Relaxed structures from a DFT study of GaMe3 adsorbed on hydroxylated wurtzite ZnO(0001), with 5.6 bridging OH per nm²

They can include metastable forms and reference structures, such as a clean host or a free molecule. Learned potentials proposed many of the starting structures, and made any amorphous part.

A slab (C3GaH21O54Zn48), relaxed in r2SCAN+rVV10 with the first 54 atoms held:
127
Lattice="11.174 0 0 -5.587 9.677 0 0 0 33" pbc="T T F"
H 0.863 1.576 5
H 6.45 1.576 5
H 0.863 4.802 5
H 6.45 4.801 5
H 0.863 8.027 5
H 6.45 8.027 5
O 0.86 1.577 5.964
O 6.447 1.577 5.964
O 3.672 3.197 5.997
O 9.259 3.197 5.997
O 0.86 4.803 5.964
O 6.447 4.803 5.964
O -1.915 6.423 5.997
O 3.672 6.423 5.997
O 0.86 8.028 5.964
O 6.447 8.029 5.964
O -1.915 9.648 5.997
O 3.672 9.649 5.997
Zn 4.475 1.585 6.592
Zn 10.062 1.585 6.592
Zn 1.898 3.19 6.626
Zn 7.486 3.19 6.626
Zn -1.112 4.81 6.592
Zn 4.475 4.81 6.592
Zn -3.688 6.416 6.626
Zn 1.899 6.416 6.626
Zn -1.112 8.036 6.592
Zn 4.475 8.036 6.592
Zn -3.688 9.642 6.626
Zn 1.898 9.642 6.626
O 4.606 1.587 8.586
O 10.193 1.587 8.586
O 1.752 3.179 8.559
O 7.339 3.179 8.559
O -0.981 4.812 8.586
O 4.606 4.812 8.586
O 1.752 6.405 8.559
O 7.339 6.405 8.559
O -0.981 8.038 8.586
O 4.606 8.038 8.586
O -3.836 9.63 8.559
O 1.752 9.63 8.559
Zn 3.638 3.2 9.166
Zn 9.225 3.2 9.166
Zn -1.949 6.425 9.166
Zn 3.638 6.425 9.166
Zn -1.949 9.651 9.166
Zn 3.638 9.651 9.166
Zn 0.864 1.565 9.272
Zn 6.451 1.565 9.272
Zn 0.864 4.791 9.272
Zn 6.451 4.79 9.272
Zn 0.864 8.016 9.272
Zn 6.451 8.016 9.272
O 3.585 3.206 11.142
O 9.185 3.214 11.143
O -1.983 6.454 11.122
O 3.619 9.614 11.148
O -1.978 9.663 11.11
O 6.465 1.529 11.242
O 0.86 1.604 11.202
O 0.81 4.786 11.208
O 3.65 6.409 11.157
O 0.876 8.026 11.216
O 6.488 8.068 11.214
O 6.473 4.778 11.257
Zn 10.143 1.585 11.7
Zn -1.041 8.064 11.743
Zn 4.536 1.581 11.75
Zn -1.075 4.849 11.792
Zn 4.565 4.771 11.759
Zn 1.774 6.378 11.798
Zn 4.614 8.033 11.764
Zn 1.812 0.023 11.912
Zn 7.384 3.131 11.9
Zn 1.757 3.203 11.929
Zn 7.388 6.454 11.89
Zn 1.814 9.6 11.933
O 10.056 1.585 13.625
O 4.522 1.625 13.666
O -1.218 4.936 13.728
O 4.692 7.96 13.733
O -0.994 8.134 13.661
O 1.826 0.184 13.842
O 4.597 4.762 13.764
O 1.808 6.316 13.755
O 1.7 3.277 13.887
O 7.316 6.447 13.854
O 7.348 3.056 13.956
O 1.873 9.505 13.97
Zn 3.669 6.405 14.132
Zn 6.469 4.77 14.197
Zn 6.309 1.404 14.435
Zn 3.575 3.168 14.405
Zn 9.285 3.217 14.36
Zn 0.789 7.879 14.376
Zn 3.805 9.593 14.368
Zn 0.663 1.656 14.547
Zn -1.939 6.623 14.548
Zn 0.607 4.825 14.567
Zn -4.618 8.225 14.593
Zn -1.889 9.66 14.569
O -0.332 3.201 15.699
O -0.031 6.495 15.701
O -2.865 8.078 15.742
O 5.357 9.653 15.707
O 5.213 0.592 15.92
H 4.438 6.766 16.149
H 7.091 5.366 16.201
H 2.916 5.765 16.156
O 3.992 3.079 16.308
H 4.416 2.209 16.444
H 7.176 3.607 16.53
H 5.553 0.024 16.617
H -0.43 3.2 16.655
C 3.788 6.098 16.739
H 0.019 6.515 16.661
H -2.838 8.083 16.702
H 5.27 9.673 16.664
C 6.775 4.561 16.888
Ga 4.81 4.484 17.375
H 3.384 6.721 17.542
H 7.317 4.792 17.812
C 4.524 3.935 19.251
H 5.026 2.987 19.463
H 3.462 3.804 19.468
H 4.919 4.676 19.95

A slab (C3GaH21O54Zn48), relaxed in r2SCAN+rVV10 with the first 54 atoms held:
127
Lattice="11.174 0 0 -5.587 9.677 0 0 0 33" pbc="T T F"
H 0.863 1.576 5
H 6.45 1.576 5
H 0.863 4.802 5
H 6.45 4.801 5
H 0.863 8.027 5
H 6.45 8.027 5
O 0.86 1.577 5.964
O 6.447 1.577 5.964
O 3.672 3.197 5.997
O 9.259 3.197 5.997
O 0.86 4.803 5.964
O 6.447 4.803 5.964
O -1.915 6.423 5.997
O 3.672 6.423 5.997
O 0.86 8.028 5.964
O 6.447 8.029 5.964
O -1.915 9.648 5.997
O 3.672 9.649 5.997
Zn 4.475 1.585 6.592
Zn 10.062 1.585 6.592
Zn 1.898 3.19 6.626
Zn 7.486 3.19 6.626
Zn -1.112 4.81 6.592
Zn 4.475 4.81 6.592
Zn -3.688 6.416 6.626
Zn 1.899 6.416 6.626
Zn -1.112 8.036 6.592
Zn 4.475 8.036 6.592
Zn -3.688 9.642 6.626
Zn 1.898 9.642 6.626
O 4.606 1.587 8.586
O 10.193 1.587 8.586
O 1.752 3.179 8.559
O 7.339 3.179 8.559
O -0.981 4.812 8.586
O 4.606 4.812 8.586
O 1.752 6.405 8.559
O 7.339 6.405 8.559
O -0.981 8.038 8.586
O 4.606 8.038 8.586
O -3.836 9.63 8.559
O 1.752 9.63 8.559
Zn 3.638 3.2 9.166
Zn 9.225 3.2 9.166
Zn -1.949 6.425 9.166
Zn 3.638 6.425 9.166
Zn -1.949 9.651 9.166
Zn 3.638 9.651 9.166
Zn 0.864 1.565 9.272
Zn 6.451 1.565 9.272
Zn 0.864 4.791 9.272
Zn 6.451 4.79 9.272
Zn 0.864 8.016 9.272
Zn 6.451 8.016 9.272
O 3.609 9.644 11.138
O 0.843 1.535 11.215
O 3.624 3.152 11.188
O 9.181 3.214 11.157
O 0.877 4.796 11.239
O 6.467 4.802 11.242
O 3.598 6.394 11.155
O -1.966 6.458 11.192
O 6.431 8.063 11.217
O -1.982 9.646 11.184
O 6.482 1.598 11.27
O 0.897 8.003 11.273
Zn 10.126 1.587 11.709
Zn -1.022 4.807 11.69
Zn 4.567 4.8 11.691
Zn 4.538 8.024 11.709
Zn -0.992 8.072 11.75
Zn 4.597 1.54 11.756
Zn 1.748 3.14 11.804
Zn 7.332 6.458 11.809
Zn 7.389 3.218 11.944
Zn 1.805 6.376 11.932
Zn -3.818 9.639 11.933
Zn 1.811 9.642 11.876
O 10.072 1.627 13.658
O 4.573 4.722 13.686
O -1.014 4.885 13.687
O 4.477 7.983 13.658
O 4.641 1.529 13.811
O 1.75 3.05 13.815
O 7.336 6.555 13.831
O -0.949 8.079 13.806
O -3.837 9.639 13.937
O 1.839 9.643 13.908
Zn 3.624 3.123 13.998
O 7.401 3.323 14.045
O 1.817 6.271 14.03
Zn -1.962 6.483 13.985
Zn 3.739 9.646 14.336
Zn 6.498 1.617 14.406
Zn -1.838 3.256 14.396
Zn 0.786 4.638 14.429
Zn 6.372 4.962 14.426
Zn 3.748 6.351 14.397
Zn 0.925 7.973 14.353
Zn -1.966 9.65 14.385
Zn 0.652 1.532 14.564
Zn 6.23 8.076 14.563
O -0.187 3.282 15.718
O 5.383 6.316 15.723
O 5.271 9.643 15.738
O 6.324 1.444 16.446
H 2.672 2.831 16.423
H 4.176 3.781 16.372
O 0.696 8.315 16.412
O -1.68 9.599 16.445
H -0.254 8.591 16.471
H 1.128 9.18 16.546
H -2.971 7.989 16.639
H -0.233 3.366 16.676
H 5.29 6.252 16.679
H 5.104 9.634 16.686
H 6.965 2.028 16.866
C 3.59 3.073 16.97
C -2.732 8.934 17.142
H -3.643 9.542 17.156
Ga 4.635 1.461 17.407
H 3.288 3.604 17.878
H -2.43 8.709 18.17
C 5.038 0.846 19.228
H -0.106 9.525 19.213
H 5.753 1.521 19.704
H 4.15 0.817 19.862

A slab (C3GaH21O54Zn48), relaxed in r2SCAN+rVV10 with the first 54 atoms held:
127
Lattice="11.174 0 0 -5.587 9.677 0 0 0 33" pbc="T T F"
H 0.863 1.576 5
H 6.45 1.576 5
H 0.863 4.802 5
H 6.45 4.801 5
H 0.863 8.027 5
H 6.45 8.027 5
O 0.86 1.577 5.964
O 6.447 1.577 5.964
O 3.672 3.197 5.997
O 9.259 3.197 5.997
O 0.86 4.803 5.964
O 6.447 4.803 5.964
O -1.915 6.423 5.997
O 3.672 6.423 5.997
O 0.86 8.028 5.964
O 6.447 8.029 5.964
O -1.915 9.648 5.997
O 3.672 9.649 5.997
Zn 4.475 1.585 6.592
Zn 10.062 1.585 6.592
Zn 1.898 3.19 6.626
Zn 7.486 3.19 6.626
Zn -1.112 4.81 6.592
Zn 4.475 4.81 6.592
Zn -3.688 6.416 6.626
Zn 1.899 6.416 6.626
Zn -1.112 8.036 6.592
Zn 4.475 8.036 6.592
Zn -3.688 9.642 6.626
Zn 1.898 9.642 6.626
O 4.606 1.587 8.586
O 10.193 1.587 8.586
O 1.752 3.179 8.559
O 7.339 3.179 8.559
O -0.981 4.812 8.586
O 4.606 4.812 8.586
O 1.752 6.405 8.559
O 7.339 6.405 8.559
O -0.981 8.038 8.586
O 4.606 8.038 8.586
O -3.836 9.63 8.559
O 1.752 9.63 8.559
Zn 3.638 3.2 9.166
Zn 9.225 3.2 9.166
Zn -1.949 6.425 9.166
Zn 3.638 6.425 9.166
Zn -1.949 9.651 9.166
Zn 3.638 9.651 9.166
Zn 0.864 1.565 9.272
Zn 6.451 1.565 9.272
Zn 0.864 4.791 9.272
Zn 6.451 4.79 9.272
Zn 0.864 8.016 9.272
Zn 6.451 8.016 9.272
O 3.623 0.001 11.126
O 3.598 3.232 11.146
O 9.163 3.176 11.133
O -2.003 6.423 11.127
O 3.594 6.39 11.123
O 3.624 9.608 11.128
O 0.873 1.597 11.216
O 6.485 1.55 11.238
O 0.849 4.79 11.211
O 0.877 8.011 11.207
O 6.478 8.053 11.236
O 6.452 4.802 11.267
Zn 4.566 1.625 11.702
Zn 10.14 1.566 11.695
Zn -1.047 4.8 11.697
Zn -1.027 8.038 11.682
Zn 4.555 7.979 11.725
Zn 4.539 4.827 11.835
Zn 1.811 0.009 11.89
Zn 1.777 3.207 11.937
Zn 7.365 3.174 11.935
Zn 1.783 6.393 11.921
Zn 7.372 6.434 11.921
Zn 1.814 9.59 11.899
O 10.093 1.515 13.625
O 4.594 1.701 13.642
O -1.162 4.784 13.624
O -1.074 8.066 13.603
O 4.581 7.879 13.654
O 4.551 4.851 13.793
O 1.871 0.088 13.885
O 1.74 3.215 13.916
O 1.713 6.364 13.855
O 1.871 9.515 13.895
O 7.345 3.118 13.982
O 7.373 6.51 13.957
Zn 3.772 0.046 14.307
Zn 9.287 3.134 14.344
Zn -1.874 6.45 14.333
Zn 3.774 9.523 14.319
Zn 6.376 1.404 14.382
Zn 3.635 3.233 14.396
Zn 6.412 4.823 14.431
Zn 6.373 8.182 14.355
Zn 0.627 4.809 14.53
Zn 0.687 7.95 14.539
Zn 0.675 1.616 14.559
Zn 3.583 6.413 14.626
O 5.402 9.551 15.648
O -0.234 9.662 15.622
O -0.318 3.156 15.695
O -0.322 6.412 15.681
O 4.029 2.921 16.346
O 6.109 5.031 16.386
H 5.405 5.693 16.447
H 5.227 0.178 16.556
H -0.471 3.127 16.644
H -0.423 6.436 16.636
C 3.36 6.78 16.585
H 5.284 9.425 16.594
H 7.076 1.42 16.672
H 2.668 7.627 16.681
H 7.978 2.936 16.832
H 3.251 3.124 16.875
H 2.888 5.938 17.103
H 4.244 7.061 17.171
C 7.167 2.339 17.259
Ga 5.57 3.501 17.402
H 7.48 2.029 18.26
H 4.055 4.851 18.987
C 4.785 4.05 19.117
H 4.287 3.212 19.611
H 5.56 4.415 19.795

A slab (C3GaH21O54Zn48), relaxed in r2SCAN+rVV10 with the first 54 atoms held:
127
Lattice="11.174 0 0 -5.587 9.677 0 0 0 33" pbc="T T F"
H 0.863 1.576 5
H 6.45 1.576 5
H 0.863 4.802 5
H 6.45 4.801 5
H 0.863 8.027 5
H 6.45 8.027 5
O 0.86 1.577 5.964
O 6.447 1.577 5.964
O 3.672 3.197 5.997
O 9.259 3.197 5.997
O 0.86 4.803 5.964
O 6.447 4.803 5.964
O -1.915 6.423 5.997
O 3.672 6.423 5.997
O 0.86 8.028 5.964
O 6.447 8.029 5.964
O -1.915 9.648 5.997
O 3.672 9.649 5.997
Zn 4.475 1.585 6.592
Zn 10.062 1.585 6.592
Zn 1.898 3.19 6.626
Zn 7.486 3.19 6.626
Zn -1.112 4.81 6.592
Zn 4.475 4.81 6.592
Zn -3.688 6.416 6.626
Zn 1.899 6.416 6.626
Zn -1.112 8.036 6.592
Zn 4.475 8.036 6.592
Zn -3.688 9.642 6.626
Zn 1.898 9.642 6.626
O 4.606 1.587 8.586
O 10.193 1.587 8.586
O 1.752 3.179 8.559
O 7.339 3.179 8.559
O -0.981 4.812 8.586
O 4.606 4.812 8.586
O 1.752 6.405 8.559
O 7.339 6.405 8.559
O -0.981 8.038 8.586
O 4.606 8.038 8.586
O -3.836 9.63 8.559
O 1.752 9.63 8.559
Zn 3.638 3.2 9.166
Zn 9.225 3.2 9.166
Zn -1.949 6.425 9.166
Zn 3.638 6.425 9.166
Zn -1.949 9.651 9.166
Zn 3.638 9.651 9.166
Zn 0.864 1.565 9.272
Zn 6.451 1.565 9.272
Zn 0.864 4.791 9.272
Zn 6.451 4.79 9.272
Zn 0.864 8.016 9.272
Zn 6.451 8.016 9.272
O 3.609 3.224 11.116
O 9.223 3.194 11.123
O -1.967 6.365 11.148
O 3.609 6.445 11.128
O -1.998 9.649 11.148
O 9.176 0.019 11.165
O 0.883 1.546 11.243
O 6.399 1.569 11.201
O 0.889 4.832 11.219
O 6.46 4.793 11.223
O 0.855 8.011 11.21
O 6.5 7.992 11.24
Zn 4.551 4.823 11.734
Zn -1.051 8.013 11.701
Zn 4.576 8.052 11.651
Zn 4.51 1.611 11.766
Zn 10.17 1.633 11.791
Zn 7.394 3.15 11.842
Zn -0.993 4.771 11.813
Zn 1.796 3.207 11.876
Zn 1.801 6.434 11.938
Zn 7.407 6.366 11.934
Zn 1.709 9.642 11.859
Zn -3.797 9.613 11.955
O -1.111 7.988 13.629
O 4.595 8.182 13.592
O 4.397 1.665 13.696
O -0.923 4.67 13.75
O 4.561 4.914 13.671
O 10.181 1.622 13.781
O 7.391 3.056 13.768
O 1.794 3.217 13.814
O 1.877 6.546 13.913
O 1.687 9.653 13.854
Zn 9.15 0.05 13.967
O 7.439 6.281 13.973
O -3.815 9.545 14.008
Zn -1.864 9.636 14.339
Zn 0.873 1.6 14.416
Zn 6.383 4.626 14.358
Zn -1.788 6.305 14.361
Zn 3.774 6.556 14.368
Zn 6.212 1.601 14.534
Zn 3.656 3.356 14.496
Zn 6.352 7.89 14.464
Zn 9.214 3.191 14.634
Zn 0.91 4.895 14.573
Zn 0.654 8.043 14.577
O 5.444 3.298 15.666
O -0.215 6.423 15.705
O -0.264 9.641 15.674
O 5.114 7.03 15.819
O 2.336 4.368 16.115
O 0.609 2.007 16.349
H -0.311 2.291 16.444
H 5.431 6.409 16.481
H 5.432 3.286 16.626
C 8.917 3.335 16.609
H 2.667 5.147 16.578
H -0.401 9.668 16.625
H -0.321 6.412 16.66
H 3.739 1.534 16.793
H 7.99 3.901 16.753
H 8.76 2.373 17.111
H -1.479 3.871 17.159
Ga 1.772 3.026 17.461
C 3.302 1.83 17.749
H 2.967 0.927 18.265
H 4.089 2.289 18.353
H 0.257 4.874 18.416
C 0.799 4.027 18.841
H 0.07 3.392 19.349
H 1.486 4.413 19.596

A slab (H12O54Zn48), relaxed in r2SCAN+rVV10 with the first 54 atoms held:
114
Lattice="11.174 0 0 -5.587 9.677 0 0 0 29" pbc="T T F"
H 0.863 1.576 5
H 6.45 1.576 5
H 0.863 4.802 5
H 6.45 4.801 5
H 0.863 8.027 5
H 6.45 8.027 5
O 0.86 1.577 5.964
O 6.447 1.577 5.964
O 3.672 3.197 5.997
O 9.259 3.197 5.997
O 0.86 4.803 5.964
O 6.447 4.803 5.964
O -1.915 6.423 5.997
O 3.672 6.423 5.997
O 0.86 8.028 5.964
O 6.447 8.029 5.964
O -1.915 9.648 5.997
O 3.672 9.649 5.997
Zn 4.475 1.585 6.592
Zn 10.062 1.585 6.592
Zn 1.898 3.19 6.626
Zn 7.486 3.19 6.626
Zn -1.112 4.81 6.592
Zn 4.475 4.81 6.592
Zn -3.688 6.416 6.626
Zn 1.899 6.416 6.626
Zn -1.112 8.036 6.592
Zn 4.475 8.036 6.592
Zn -3.688 9.642 6.626
Zn 1.898 9.642 6.626
O 4.606 1.587 8.586
O 10.193 1.587 8.586
O 1.752 3.179 8.559
O 7.339 3.179 8.559
O -0.981 4.812 8.586
O 4.606 4.812 8.586
O 1.752 6.405 8.559
O 7.339 6.405 8.559
O -0.981 8.038 8.586
O 4.606 8.038 8.586
O -3.836 9.63 8.559
O 1.752 9.63 8.559
Zn 3.638 3.2 9.166
Zn 9.225 3.2 9.166
Zn -1.949 6.425 9.166
Zn 3.638 6.425 9.166
Zn -1.949 9.651 9.166
Zn 3.638 9.651 9.166
Zn 0.864 1.565 9.272
Zn 6.451 1.565 9.272
Zn 0.864 4.791 9.272
Zn 6.451 4.79 9.272
Zn 0.864 8.016 9.272
Zn 6.451 8.016 9.272
O 3.591 3.17 11.138
O 9.178 3.208 11.139
O -2.015 6.43 11.129
O 3.641 9.623 11.133
O -1.972 9.665 11.117
O 6.457 1.542 11.249
O 0.884 1.619 11.208
O 0.836 4.777 11.226
O 6.487 4.773 11.227
O 3.598 6.446 11.155
O 0.856 8.035 11.202
O 6.509 8.025 11.225
Zn 4.568 4.783 11.622
Zn 10.158 1.596 11.681
Zn -1.057 8.039 11.727
Zn 4.631 8.045 11.736
Zn 4.542 1.568 11.796
Zn -1.069 4.839 11.77
Zn 1.714 6.407 11.849
Zn 1.806 0.006 11.89
Zn 7.378 3.149 11.928
Zn 1.823 9.598 11.898
Zn 1.789 3.205 11.978
Zn 7.372 6.398 11.982
O 10.122 1.593 13.605
O 4.541 4.838 13.556
O -1.037 8.064 13.635
O 4.535 1.584 13.75
O -1.166 4.899 13.703
O 4.717 7.965 13.721
O 1.808 0.149 13.824
O 1.742 6.411 13.835
Zn 3.62 6.442 13.913
O 1.938 9.51 13.877
O 7.371 3.05 13.966
O 1.816 3.285 13.971
O 7.278 6.319 13.964
Zn 9.303 3.203 14.318
Zn 3.834 9.61 14.332
Zn 6.379 1.378 14.398
Zn 3.731 3.249 14.398
Zn 6.305 4.685 14.432
Zn 0.706 1.654 14.533
Zn -1.951 6.558 14.539
Zn -1.906 9.596 14.51
Zn 0.632 4.839 14.582
Zn 0.703 8.003 14.555
Zn -4.619 8.178 14.597
O 5.547 0.031 15.724
O -0.308 3.177 15.696
O -0.132 6.423 15.743
O -2.872 8.103 15.743
O 5.356 9.643 15.71
O 5.08 3.827 15.823
H 5.393 3.236 16.512
H 5.579 0.035 16.684
H -0.41 3.157 16.651
H -0.167 6.438 16.703
H -2.853 8.12 16.703
H 5.237 9.672 16.663

The free adsorbate (C3GaH9), relaxed in r2SCAN+rVV10:
13
C3GaH9
Ga -0.003 -0.012 -0.012
C 1.773 -0.328 -0.779
H 2.506 0.275 -0.234
H 1.831 -0.039 -1.829
H 2.081 -1.37 -0.679
C -0.566 -0.981 1.597
H -0.05 -1.934 1.713
H -1.643 -1.155 1.611
H -0.33 -0.373 2.476
C -1.211 1.296 -0.831
H -1.891 1.743 -0.106
H -0.67 2.09 -1.348
H -1.827 0.787 -1.579
